Relaxed surfaces of GdCl3 (P63/m)

Miller indices refer to the conventional cell with roughly a = 7.4 Å, c = 4.1 Å. A slab's termination, or an adsorbate's site, needn't be the most stable one. Unless it was free, the lattice is the bulk crystal's, which may come from another functional.

A (0001) slab (18 Cl and 6 Gd atoms, net moment 42 μB), relaxed in r2SCAN:
24
Lattice="7.4477 0 0 -3.7238 6.4499 0 0 0 25.6408" pbc="T T F"
Cl 4.576 0.326 7.453
Cl 1.718 2.324 7.453
Cl 4.877 3.8 7.453
Gd 0 4.3 8.017
Gd 3.724 2.15 9.512
Cl -0.795 2.454 9.845
Cl 1.996 4.534 9.845
Cl -1.201 5.911 9.845
Cl 4.835 0.578 11.753
Cl 1.807 1.974 11.753
Cl 4.53 3.898 11.753
Gd 0 4.3 11.915
Gd 3.724 2.15 13.726
Cl -0.806 2.552 13.888
Cl 1.916 4.476 13.888
Cl -1.111 5.871 13.888
Cl 4.924 0.539 15.795
Cl 1.728 1.916 15.795
Cl 4.519 3.995 15.795
Gd 0 4.3 16.129
Gd 3.724 2.15 17.624
Cl -1.153 2.649 18.188
Cl 2.006 4.126 18.188
Cl -0.853 6.124 18.188

A (10-10) slab (12 Cl and 4 Gd atoms, net moment 28 μB), relaxed in r2SCAN:
16
Lattice="4.0883 0 0 0 7.4477 0 0 0 27.1672" pbc="T T F"
Cl 1.022 0.797 7.723
Cl 1.022 5.409 9.076
Gd 3.066 7.421 9.384
Cl 3.066 2.828 9.642
Cl 1.022 0.742 11.158
Gd 1.022 3.66 11.413
Cl 3.066 5.594 11.618
Cl 3.066 2.584 13.018
Cl 1.022 4.864 14.149
Cl 1.022 1.854 15.55
Gd 3.066 3.788 15.754
Cl 3.066 6.706 16.009
Cl 1.022 4.62 17.525
Gd 1.022 0.026 17.784
Cl 3.066 2.038 18.092
Cl 3.066 6.65 19.444

A (11-20) slab (18 Cl and 6 Gd atoms, net moment 42 μB), relaxed in r2SCAN:
24
Lattice="4.0883 0 0 0 12.8997 0 0 0 26.7301" pbc="T T F"
Cl 3.066 4.273 7.8
Cl 1.022 6.992 8.499
Cl 1.022 10.129 8.764
Gd 1.022 4.377 9.642
Gd 3.066 8.587 9.793
Cl 3.066 2.479 10.387
Cl 3.066 5.904 10.842
Cl 3.066 10.927 11.456
Cl 1.022 8.372 11.705
Cl 1.022 0.547 12.216
Cl 1.022 3.892 12.51
Gd 3.066 2.134 13.308
Gd 1.022 10.765 13.423
Cl 3.066 9.007 14.22
Cl 3.066 12.353 14.514
Cl 3.066 4.527 15.025
Cl 1.022 1.973 15.274
Cl 1.022 6.996 15.888
Cl 1.022 10.42 16.343
Gd 1.022 4.312 16.938
Gd 3.066 8.523 17.088
Cl 3.066 2.771 17.966
Cl 3.066 5.907 18.231
Cl 1.022 8.627 18.93

A (21-30) slab (30 Cl and 10 Gd atoms, net moment 70 μB), relaxed in r2SCAN:
40
Lattice="4.0883 0 0 0 19.7046 0 0 0 28.2262" pbc="T T F"
Cl 1.022 2.7 7.598
Cl 3.066 16.469 7.812
Cl 1.022 19.276 7.957
Gd 3.066 1.394 8.909
Gd 1.022 16.937 9.596
Cl 3.066 4.022 10.088
Cl 1.022 9.785 10.163
Cl 1.022 6.657 10.462
Cl 3.066 18.671 10.468
Cl 3.066 15.223 10.703
Cl 1.022 1.555 10.825
Gd 3.066 8.446 11.448
Gd 1.022 4.211 12.045
Cl 1.022 17.028 12.504
Cl 3.066 11.054 12.648
Cl 3.066 5.955 12.911
Cl 1.022 13.681 12.876
Cl 3.066 2.653 13.184
Cl 1.022 8.575 13.372
Gd 3.066 15.457 13.627
Gd 1.022 11.285 14.599
Cl 3.066 18.167 14.854
Cl 1.022 4.385 15.042
Cl 1.022 1.082 15.315
Cl 3.066 13.061 15.35
Cl 1.022 15.688 15.578
Cl 3.066 9.714 15.722
Gd 3.066 2.826 16.181
Gd 1.022 18.296 16.778
Cl 3.066 5.483 17.401
Cl 1.022 11.519 17.524
Cl 3.066 0.38 17.764
Cl 1.022 8.071 17.758
Cl 1.022 3.016 18.138
Cl 3.066 16.957 18.063
Gd 3.066 9.805 18.63
Gd 1.022 5.643 19.317
Cl 3.066 7.466 20.269
Cl 1.022 10.273 20.414
Cl 3.066 4.338 20.628

A (12-30) slab (30 Cl and 10 Gd atoms, net moment 70 μB), relaxed in r2SCAN:
40
Lattice="4.0883 0 0 0 19.7046 0 0 0 29.702" pbc="T T F"
Cl 3.066 4.514 7.812
Cl 1.022 7.056 8.981
Gd 1.022 4.279 9.644
Cl 1.022 10.095 9.798
Cl 3.066 2.281 10.02
Cl 3.066 17.184 10.202
Gd 3.066 8.394 10.534
Cl 3.066 5.563 11.098
Cl 1.022 0.02 11.381
Gd 1.022 16.939 12.038
Cl 1.022 3.264 12.376
Cl 1.022 7.837 12.373
Cl 3.066 14.939 12.407
Cl 3.066 10.393 12.594
Gd 3.066 1.371 12.803
Cl 3.066 18.233 13.476
Cl 1.022 12.713 13.829
Gd 1.022 9.865 14.497
Cl 1.022 0.853 14.668
Cl 1.022 15.941 14.752
Cl 3.066 7.986 14.95
Cl 3.066 3.369 15.034
Gd 3.066 14.063 15.205
Cl 3.066 11.214 15.873
Cl 1.022 5.694 16.226
Gd 1.022 2.852 16.899
Cl 1.022 13.534 17.108
Cl 3.066 0.958 17.326
Cl 1.022 8.988 17.295
Cl 3.066 16.09 17.329
Gd 3.066 6.988 17.664
Cl 3.066 4.203 18.321
Cl 1.022 18.364 18.604
Gd 1.022 15.533 19.169
Cl 1.022 6.743 19.5
Cl 1.022 1.941 19.682
Cl 3.066 13.832 19.904
Gd 3.066 19.648 20.058
Cl 3.066 16.871 20.721
Cl 1.022 19.413 21.89

A (11-22) slab (36 Cl and 12 Gd atoms, net moment 84 μB), relaxed in r2SCAN:
48
Lattice="8.496 0 0 0 12.8997 0 0 0 27.1989" pbc="T T F"
Cl 6.873 3.058 7.717
Cl 2.249 2.445 7.972
Cl 0.916 6.616 8.485
Cl 4.075 12.506 9.156
Gd 4.736 2.247 9.317
Gd 0.49 4.123 9.279
Cl 3.422 9.158 9.377
Cl 7.157 8.977 9.595
Cl 3.246 4.54 10.114
Cl 6.799 0.655 10.385
Cl 6.484 3.978 10.728
Gd 1.259 8.479 10.781
Gd 5.501 10.766 10.814
Cl 0.878 2.479 11.41
Cl 0.46 5.84 11.565
Cl 8.408 10.955 11.694
Cl 4.067 1.919 11.929
Cl 3.412 7.046 12.118
Cl 3.118 10.427 12.279
Gd 6.729 2.136 12.828
Gd 2.493 4.309 12.825
Cl 5.985 8.992 12.956
Cl 5.71 12.325 13.194
Cl 0.744 8.407 13.548
Cl 5.157 4.493 13.651
Cl 0.192 0.574 14.005
Cl 8.412 3.907 14.242
Gd 3.409 8.591 14.374
Gd 7.668 10.764 14.371
Cl 2.784 2.472 14.92
Cl 2.49 5.854 15.081
Cl 1.835 10.981 15.27
Cl 5.99 1.945 15.505
Cl 5.442 7.06 15.633
Cl 5.024 10.421 15.789
Gd 0.401 2.133 16.385
Gd 4.643 4.42 16.418
Cl 7.914 8.921 16.471
Cl 7.599 12.245 16.814
Cl 2.656 8.359 17.085
Cl 7.241 3.923 17.604
Cl 2.48 3.741 17.822
Gd 5.412 8.776 17.92
Gd 1.166 10.653 17.882
Cl 1.827 0.393 18.042
Cl 4.986 6.284 18.714
Cl 3.653 10.455 19.227
Cl 7.525 9.842 19.482

A (10-11) slab (24 Cl and 8 Gd atoms, net moment 56 μB), relaxed in r2SCAN:
32
Lattice="7.4477 0 0 3.7238 7.6364 0 0 0 28.8683" pbc="T T F"
Cl 2.042 1.566 7.73
Cl 7.889 5.097 7.857
Cl 6.325 0.559 8.384
Gd 3.76 0.042 9.109
Gd 7.481 2.908 9.501
Cl 4.55 2.794 9.741
Cl 6.258 5.554 10.501
Cl 1.774 1.093 10.889
Cl 9.345 4.353 11.06
Cl 8.641 7.601 11.594
Cl 6.659 2.704 12.201
Gd 3.737 2.418 12.405
Gd 7.454 5.28 12.986
Cl 4.5 4.977 13.211
Cl 2.602 0.047 13.905
Cl 1.79 3.302 14.203
Cl 9.382 6.524 14.665
Cl 4.845 2.142 14.963
Cl 6.672 4.848 15.657
Gd 3.717 4.545 15.883
Gd 7.435 7.407 16.463
Cl 4.512 7.121 16.668
Cl 2.53 2.224 17.274
Cl 9.274 5.473 17.808
Cl 5.673 1.096 17.979
Cl 4.914 4.271 18.367
Cl 6.621 7.031 19.127
Gd 3.691 6.917 19.367
Gd 3.688 2.146 19.76
Cl 1.123 1.63 20.484
Cl 3.283 4.728 21.011
Cl 5.406 0.623 21.138
